Relaxed structures: amorphous Si78Li16Ti6 oxide

A learned potential made each cell by melting and quenching, and DFT then relaxed it at 0 K.

A cell of the glass, with its volume free (Li6O63Si28Ti2), relaxed in r2SCAN+rVV10:
99
Lattice="10.9051 0 0 0 10.9051 0 0 0 10.9051" pbc="T T T"
O 5.579 6.159 0.334
O 1.871 7.673 0.533
Si 1.963 9.316 0.613
O 0.486 9.919 0.617
Si 10.206 0.1 0.678
O 8.875 10.094 0.662
O 6.074 2.992 0.973
O 10.366 3.483 1.017
Li 10.691 5.229 1.032
O 7.545 7.853 1.112
Li 4.753 4.711 1.175
Si 6.026 7.242 1.387
O 4.935 8.469 1.48
O 10.463 0.963 2.034
O 2.64 9.748 2.014
Si 9.86 2.532 2.149
O 8.258 2.238 2.195
Si 6.792 2.855 2.474
Si 4.023 9.088 2.641
O 10.727 5.721 2.833
O 4.5 4.193 2.895
O 6.098 6.689 2.906
O 3.384 1.771 3.225
O 1.884 3.976 3.196
O 7.141 4.252 3.26
O 4.791 10.33 3.315
Li 1.234 10.883 3.299
O 6.025 1.756 3.383
Li 9.566 6.996 3.382
O 10.389 3.096 3.638
Si 3.346 3.419 3.617
Si 0.411 4.494 3.639
O 3.503 7.919 3.641
Si 4.689 0.952 3.808
Si 6.666 5.635 3.945
O 8.028 6.397 4.577
O 10.787 0.107 4.742
O 9.124 8.727 4.772
O 2.236 9.746 4.916
Li 0.113 2.006 5.108
Si 2.804 8.213 5.08
O 0.539 4.824 5.248
O 5.64 5.488 5.209
O 3.471 3.358 5.299
O 1.415 7.338 5.332
O 4.461 0.915 5.419
Si 9.817 10.006 5.548
Si 8.087 7.709 5.583
O 6.641 8.33 5.826
O 1.834 1.48 5.971
Si 3.416 1.94 6.13
Si 1.108 5.983 6.205
O 3.961 8.187 6.194
Ti 1.381 10.579 6.291
O 8.649 10.878 6.284
Si 5.746 4.816 6.641
O 10.844 9.512 6.715
O 5.765 3.172 6.783
O 2.597 5.841 6.797
O 8.821 7.418 6.999
O 8.296 2.401 7.258
O 7.283 4.897 7.258
Ti 5.454 8.526 7.267
O 0.161 5.838 7.525
Si 8.854 0.914 7.576
O 3.719 1.823 7.731
O 2.495 10.184 7.664
Si 7.109 3.331 7.753
O 4.792 5.373 7.843
O 5.826 10.232 7.828
O 10.449 1.203 7.88
Si 3.211 5.313 8.157
O 2.47 3.917 8.387
O 6.627 7.373 8.367
Si 8.238 7.137 8.499
O 4.209 8.326 8.745
O 8.024 0.334 8.826
Si 2.822 9.134 8.829
Si 10.439 5.196 8.873
O 1.56 8.06 8.893
Si 3.011 2.527 8.991
O 10.53 3.579 8.994
O 8.925 5.734 9.035
Si 0.048 2.022 9.245
Si 6.526 10.708 9.204
O 6.724 3.215 9.318
O 1.644 1.816 9.488
O 3.004 6.054 9.594
Li 5.163 6.827 9.574
O 8.804 8.193 9.638
Si 1.677 6.903 10.023
O 5.753 0.936 10.053
O 4.123 2.893 10.137
O 0.411 5.88 10.116
O 6.658 9.51 10.264
O 2.802 9.901 10.274
O 10.194 1.163 10.374
Si 5.707 2.506 10.374
Si 8.019 8.905 10.879

A cell of the glass, with its volume free (Li6O63Si28Ti2), relaxed in r2SCAN+rVV10:
99
Lattice="10.8802 0 0 0 10.8802 0 0 0 10.8802" pbc="T T T"
O 0.058 1.995 0.05
Si 4.504 5.565 0.048
Si 9.768 3.166 0.105
O 2.277 0.528 0.22
O 9.721 6.847 0.437
O 0.847 8.396 0.619
O 7.582 0.376 0.762
O 5.796 6.074 0.914
Si 1.306 1.533 1.048
O 0.866 5.289 1.035
Li 5.534 10.838 0.977
O 3.408 5.193 1.192
O 9.543 9.569 1.236
Si 10.275 8.134 1.323
O 2.067 2.902 1.444
Li 6.465 2.109 1.471
O 9.67 3.67 1.626
Si 2.074 4.498 1.738
Si 8.44 10.545 1.923
O 0.799 0.681 2.32
O 7.864 5.532 2.373
Si 6.329 6.061 2.424
O 5.402 1.116 2.653
Si 8.841 4.343 2.84
O 10.342 7.648 2.847
O 7.617 9.566 2.888
O 9.015 0.801 2.989
O 6.197 7.501 3.106
O 7.855 3.118 3.319
O 1.825 4.672 3.319
O 5.439 5.149 3.45
Si 1.119 0.19 3.829
O 9.99 4.873 3.845
Si 6.617 8.819 3.896
O 2.692 0.441 4.116
Si 5.532 0.546 4.119
Si 8.251 1.732 4.098
O 0.799 9.485 4.077
O 5.364 9.791 4.165
Si 0.112 8.011 4.283
Si 0.651 5.051 4.366
O 7.023 0.909 4.737
O 0.899 6.637 4.726
O 0.407 1.222 4.885
Si 5.673 5.347 5.042
O 7.331 5.417 5.251
O 7.32 8.477 5.311
O 9.02 2.257 5.402
O 9.896 8.191 5.427
O 4.721 1.028 5.497
O 0.776 3.938 5.544
Si 3.143 0.728 5.659
O 5.295 3.932 5.782
O 5.036 6.563 5.896
Si 0.842 2.376 5.986
O 2.393 2.026 6.313
Si 8.562 8.259 6.294
O 2.759 10.294 6.482
Si 7.872 5.372 6.773
Si 9.091 2.63 6.975
Li 6.29 1.034 7.086
O 8.988 4.259 7.05
O 8.402 6.864 7.185
O 10.682 2.236 7.283
O 8.729 9.462 7.345
Si 5.219 4.18 7.383
O 3.272 8.186 7.447
Ti 4.459 6.93 7.738
O 3.976 5.079 7.807
O 6.599 5.092 7.792
O 8.005 1.888 7.883
Si 2.766 9.704 8.019
O 5.345 2.735 8.11
O 5.865 8.032 8.38
O 1.586 0.22 8.55
O 6.621 10.668 8.775
Li 10.822 1.025 8.895
Si 9.067 9.487 8.939
O 3.901 10.604 8.891
Li 7.36 6.883 8.993
O 10.494 8.775 9.11
O 2.224 8.868 9.412
O 9.216 0.121 9.473
Si 6.292 9.208 9.466
Si 2.763 0.723 9.551
O 3.277 2.257 9.557
O 0.825 6.563 9.599
Ti 7.604 1.11 9.741
Si 4.837 2.688 9.679
O 7.89 8.647 9.711
O 4.109 6.667 9.846
Si 0.888 8.168 9.874
O 10.156 4.453 10.056
O 4.987 4.159 10.288
O 8.367 2.652 10.45
O 5.785 1.691 10.497
Li 3.837 8.425 10.528
Si 10.822 5.772 10.701
O 5.455 9.261 10.803

A cell of the glass, with its volume free (Li6O65Si29Ti2), relaxed in r2SCAN+rVV10:
102
Lattice="11.057 0 0 0 11.057 0 0 0 11.057" pbc="T T T"
O 4.48 5.387 0.158
Si 10.705 3.283 0.285
O 6.721 0.315 0.357
Si 5.987 4.832 0.385
O 6.712 8.457 0.528
O 9.531 2.256 0.562
Si 3.974 6.842 0.583
Si 2.29 2.109 0.833
O 2.402 6.784 0.798
O 6.997 5.909 1.098
O 0.21 8.057 1.245
Si 10.54 9.543 1.175
O 3.188 3.327 1.457
O 5.826 3.658 1.499
O 0.004 4.078 1.695
Si 6.532 7.351 1.709
O 9.012 9.323 1.724
O 4.451 9.73 1.722
O 4.904 7.146 1.918
Ti 5.684 11.034 1.864
Si 1.453 7.36 1.973
O 1.738 1.317 2.116
O 4.826 1.46 2.286
Li 9.041 2.274 2.322
Si 4.531 3.039 2.3
O 0.146 10.421 2.371
O 2.351 8.388 2.822
O 1.038 6.146 2.96
O 7.316 7.889 3.009
Si 0.509 0.78 3.051
Si 0.162 4.75 3.105
Si 3.718 9.193 3.085
Si 8.657 8.827 3.204
O 10.406 1.8 3.397
O 6.321 10.688 3.532
O 9.754 5.235 3.668
O 9.803 7.88 3.819
O 3.343 10.562 3.798
O 4.282 3.465 3.865
O 4.69 8.42 4.117
O 8.607 10.087 4.233
O 0.969 4.087 4.373
O 7.495 1.673 4.547
O 1.147 0.55 4.575
O 3.324 6.204 4.584
Si 7.407 0.023 4.662
Si 9.817 6.516 4.665
O 5.982 6.245 4.955
Si 4.611 7.111 5.031
Si 2.62 0.113 5.067
Li 0.174 2.354 5.062
O 7.593 4.186 5.249
Ti 1.791 5.588 5.347
Si 4.053 2.881 5.372
O 3.517 1.382 5.479
O 0.124 6.488 5.539
Si 7.103 2.743 5.737
O 8.542 6.555 5.709
Si 7.195 5.639 5.84
O 5.514 2.866 6.075
O 2.878 3.718 6.241
O 2.601 10.103 6.272
O 7.246 10.885 6.289
O 4.426 7.631 6.553
O 9.766 0.354 6.905
O 1.015 1.915 7.011
O 2.251 6.196 6.968
O 7.887 2.244 7.086
Si 8.224 0.645 7.339
Li 10.033 6.561 7.293
O 6.701 5.453 7.364
Si 2.039 3.084 7.605
O 9.88 4.691 7.673
Si 3.393 7.075 7.68
Si 11.049 0.851 7.85
Si 2.355 9.947 7.866
O 0.855 10.531 8.139
O 2.636 8.396 8.299
O 1.306 4.231 8.409
O 3.199 2.415 8.498
Li 9.199 3.193 8.549
O 4.342 6.042 8.546
Si 5.959 5.801 8.749
O 3.379 10.85 8.71
Si 10.953 5.059 8.813
O 7.853 0.369 8.9
O 0.045 6.648 8.915
O 10.371 1.668 9.002
O 6.558 7.227 9.256
Si 3.778 1.197 9.378
O 5.4 1.3 9.352
O 5.949 9.788 9.439
Si 6.506 0.208 9.808
Li 0.069 8.258 9.839
O 6.395 4.641 9.857
O 10.399 4.394 10.216
Si 5.902 8.381 10.178
Li 9.809 0.721 10.498
O 4.369 7.958 10.53
O 10.568 10.02 10.737
O 3.263 1.227 10.913
O 1.104 2.63 10.963

A cell of the glass, with its volume free (Li6O65Si29Ti2), relaxed in r2SCAN+rVV10:
102
Lattice="11.1558 0 0 0 11.1558 0 0 0 11.1558" pbc="T T T"
O 0.542 1.165 0.136
Si 9.225 4.442 0.24
O 10.885 9.571 0.299
O 8.214 9.927 0.367
Si 11.076 2.453 0.839
Si 2.477 4.348 0.845
O 1.144 3.469 1.019
O 2.104 10.605 1.003
O 5.519 1.976 1.07
O 2.013 5.783 1.41
Si 0.824 9.706 1.436
O 6.232 8.563 1.616
O 3.667 3.751 1.794
O 9.527 4.726 1.815
O 1.402 8.287 1.835
Si 7.566 9.481 1.783
Si 4.651 2.551 2.312
Si 2.295 7.062 2.307
O 3.874 7.33 2.343
O 10.413 2.287 2.369
O 8.799 8.731 2.571
Si 5.053 8.356 2.735
O 11.101 10.266 2.722
O 7.117 10.717 2.768
O 3.798 1.316 2.925
Si 9.731 3.687 3.034
O 4.317 9.791 2.971
O 5.637 3.135 3.444
Si 9.922 9.416 3.52
O 8.27 3.459 3.628
Li 10.858 0.839 3.745
O 1.653 6.683 3.764
Si 3.762 11.092 3.751
O 5.784 7.702 4.023
O 10.75 4.212 4.154
O 2.222 10.901 4.236
O 10.632 8.223 4.318
O 9.18 10.664 4.287
Si 7.578 11.028 4.313
Si 6.949 2.951 4.383
Li 2.666 5.127 4.581
O 7.258 1.397 4.674
Si 0.83 7.53 4.885
O 4.605 0.068 5.118
O 3.853 6.299 5.342
O 10.74 1.982 5.437
O 1.876 3.583 5.367
O 6.869 10.124 5.437
Si 0.294 3.494 5.465
Si 5.128 7.215 5.455
O 1.802 8.658 5.5
Si 1.7 10.253 5.644
O 6.69 3.783 5.724
O 0.148 10.692 5.753
O 0.425 6.479 5.992
Si 5.378 10.177 6.098
O 4.845 8.657 6.185
O 6.285 6.359 6.319
Li 3.327 3.036 6.502
Si 10.675 0.801 6.592
O 10.852 4.18 6.828
Si 6.053 4.782 6.84
O 2.468 10.784 6.941
O 9.201 0.432 7.09
Li 3.322 5.846 7.088
Li 8.204 7.22 7.157
O 4.578 4.384 7.302
Si 0.224 5.623 7.339
O 8.648 8.92 7.309
O 5.212 10.809 7.561
O 0.53 1.179 7.778
O 3.024 2.034 8.048
Si 8.735 10.299 8.032
Si 2.097 0.768 8.071
O 1.619 5.547 8.139
O 7.059 4.699 8.16
O 10.196 6.389 8.179
O 3.719 7.021 8.487
O 7.388 10.741 8.843
Li 3.583 3.588 8.862
Si 5.829 10.487 9.016
O 9.786 10.351 9.307
O 5.443 8.975 9.488
O 2.091 11.105 9.499
Ti 2.355 6.428 9.742
Si 10.377 6.822 9.749
Si 4.687 7.566 9.697
Ti 6.339 4.653 9.803
O 5.207 3.146 9.944
O 5.741 6.345 10.021
O 0.754 7.266 10.016
O 5.27 0.394 10.098
O 9.298 7.923 10.21
O 2.829 4.69 10.449
O 10.094 5.489 10.582
Si 9.518 9.486 10.624
Si 4.834 1.782 10.76
O 3.48 7.526 10.796
Si 2.028 0.567 10.975
O 7.663 4.464 11.01
O 3.216 1.679 11.086
O 9.856 2.976 11.079

A cell of the glass, with its volume free (Li6O65Si28Ti3), relaxed in r2SCAN+rVV10:
102
Lattice="11.5719 0 0 0 11.5719 0 0 0 11.5719" pbc="T T T"
Ti 1.969 0.121 0.147
O 5.629 6.956 0.127
O 10.423 4.304 0.565
O 5.635 0.115 0.822
Si 2.284 8.71 0.76
O 1.595 1.635 1.042
O 1.466 5.111 1.204
O 7.908 10.169 1.174
O 2.339 10.269 1.281
O 1.028 7.953 1.414
Si 4.751 6.937 1.492
O 3.619 8.091 1.476
O 4.08 5.472 1.59
O 10.119 8.607 1.635
Si 11.498 4.72 1.665
Si 6.61 10.945 1.829
Si 2.711 4.912 2.25
Si 11.288 7.689 2.304
Si 8.937 9.491 2.256
O 10.965 6.1 2.38
Si 1.518 2.392 2.477
O 2.848 3.34 2.572
O 0.212 3.39 2.596
O 5.741 9.78 2.645
O 5.674 7.176 2.799
Li 3.718 10.174 2.81
O 7.184 0.405 2.93
O 7.996 8.467 3.114
O 9.46 10.722 3.221
Si 6.406 8.473 3.423
O 1.566 1.266 3.609
O 2.393 5.702 3.639
O 11.452 8.259 3.814
Si 8.346 0.057 4.014
O 3.113 10.766 4.435
O 8.739 1.486 4.687
Si 2.525 0.631 4.769
O 6.217 8.606 5.014
O 3.692 1.707 5.068
O 4.954 3.966 5.234
Si 2.642 6.188 5.157
O 7.736 10.729 5.195
O 1.989 7.673 5.274
Si 0.508 8.335 5.284
O 4.216 6.466 5.441
O 6.248 1.701 5.602
O 6.758 5.828 5.839
Li 2.942 9.494 5.843
O 0.808 9.824 5.796
Si 7.787 2.026 5.895
Si 4.832 2.465 5.856
Si 5.229 5.351 6.03
Si 7.295 9.392 6.003
O 1.569 0.662 6.1
O 8.654 8.499 6.121
O 8.035 3.569 6.225
O 9.316 5.915 6.157
O 2.054 5.162 6.264
O 11.17 7.648 6.396
O 10.516 11.546 6.454
Si 7.995 5.123 6.625
Si 0.521 11.16 6.646
Si 9.631 7.395 6.759
O 8.19 1.123 7.23
O 10.46 2.412 7.414
O 6.577 9.743 7.364
Si 9.776 0.949 7.528
O 4.629 2.551 7.458
O 4.999 5.12 7.602
Li 5.065 8.781 7.724
O 3.178 9.103 7.729
Si 1.827 5.071 7.898
Li 6.808 11.463 8.034
O 0.387 4.408 8.196
O 7.854 5.331 8.234
O 0.764 11.007 8.244
O 9.462 7.391 8.369
Si 4.494 3.828 8.504
O 1.894 6.581 8.467
O 2.891 4.116 8.643
Si 11.179 3.107 8.711
O 10.03 0.35 9.024
Ti 2.857 8.018 9.03
Si 8.413 6.508 9.237
O 0.539 1.907 9.345
O 4.62 7.475 9.272
Si 0.064 0.337 9.41
O 6.158 0.606 9.628
O 10.019 3.498 9.733
O 7.207 7.469 9.715
O 5.307 3.654 9.835
Li 6.749 2.437 10.164
Si 5.781 7.871 10.335
O 9.125 5.853 10.512
O 3.36 0.194 10.614
O 5.587 9.448 10.612
O 2.34 8.632 10.734
Ti 5.161 11.262 10.661
O 0.433 11.28 10.833
Si 9.278 4.271 10.964
Li 6.202 4.556 11.169
O 7.855 3.65 11.257

A cell of the glass, with its volume free (Li6O65Si29Ti2), relaxed in r2SCAN+rVV10:
102
Lattice="11.4475 0 0 0 11.4475 0 0 0 11.4475" pbc="T T T"
Si 9.817 8.981 0.033
O 1.828 3.018 0.081
O 9.02 10.368 0.302
O 5.251 2.714 0.373
Li 10.497 3.43 0.652
O 4.259 5.606 0.815
O 1.848 8.422 1.008
O 6.581 4.834 1.107
O 9.511 4.939 1.25
O 9.679 7.881 1.185
Si 1.865 2.795 1.685
O 0.239 2.537 1.927
Si 5.378 5.401 2.03
O 2.647 1.4 2.111
Ti 9.81 6.31 2.255
Li 5.53 2.678 2.363
Li 7.948 4.24 2.381
O 7.345 2.507 2.504
O 2.397 4.009 2.524
Si 2.408 8.662 2.511
O 3.79 7.87 2.582
O 2.808 10.216 2.712
O 0.519 0.059 2.776
O 9.631 1.264 2.781
O 7.473 11.253 2.834
O 5.919 6.63 2.932
Si 11.166 1.452 3.046
O 11.423 6.085 3.022
Si 2.129 0.164 3.058
O 4.719 4.316 3.051
Si 8.074 1.301 3.188
O 5.93 9.185 3.387
Si 5.064 7.847 3.547
O 8.613 5.879 3.603
O 1.395 8.146 3.658
Si 3.266 4.397 4.025
Si 6.785 10.385 4.005
Si 1.039 6.614 4.144
O 2.404 5.793 4.198
O 0.168 2.008 4.499
O 2.329 0.532 4.632
O 7.979 1.378 4.834
O 2.608 3.102 4.817
O 5.808 11.368 4.869
O 7.912 9.791 5.036
O 5.607 2.528 5.085
O 4.578 7.629 5.072
Si 1.652 1.905 5.212
Si 8.197 5.808 5.179
O 6.994 4.757 5.34
O 4.288 4.762 5.401
Si 6.499 1.249 5.501
O 0.306 6.622 5.597
O 7.679 7.269 5.641
Si 5.623 4.008 5.809
O 9.462 5.404 6.086
Si 7.577 8.756 6.226
Si 4.822 7.905 6.626
O 0.241 4.192 6.683
Si 10.966 5.665 6.671
O 6.039 8.999 6.731
O 1.381 1.846 6.814
O 6.645 1.161 7.106
O 5.805 3.648 7.406
O 3.466 8.445 7.373
O 5.343 6.636 7.522
O 8.56 8.946 7.513
Si 0.477 2.911 7.626
O 10.528 2.269 8.124
Si 6.535 2.406 8.141
O 10.956 6.23 8.166
O 8 2.827 8.667
Li 11.012 7.89 8.869
O 1.22 3.433 9.003
Si 3.378 8.755 8.968
Si 5.669 6.862 9.106
Si 8.085 8.909 9.067
O 3.685 10.34 9.141
Si 9.436 2.443 9.322
O 6.97 7.795 9.29
O 5.702 1.89 9.422
Li 11.054 4.877 9.485
O 7.659 10.394 9.553
O 2.744 1.388 9.659
O 4.424 7.748 9.706
O 1.924 8.522 9.721
O 3.641 3.958 9.942
O 5.974 5.481 9.872
Si 2.401 2.94 10.019
O 9.356 8.417 9.98
O 9.341 0.979 10.06
O 9.831 3.628 10.33
Si 3.276 11.435 10.27
Si 8.29 11.378 10.701
Si 5.686 1.414 10.972
Ti 4.998 4.476 11.073
Si 1.475 9.255 11.137
O 11.335 9.354 11.079
O 4.577 0.255 11.181
O 2.115 10.739 11.17
Li 8.237 4.701 11.278
O 7.116 0.789 11.394
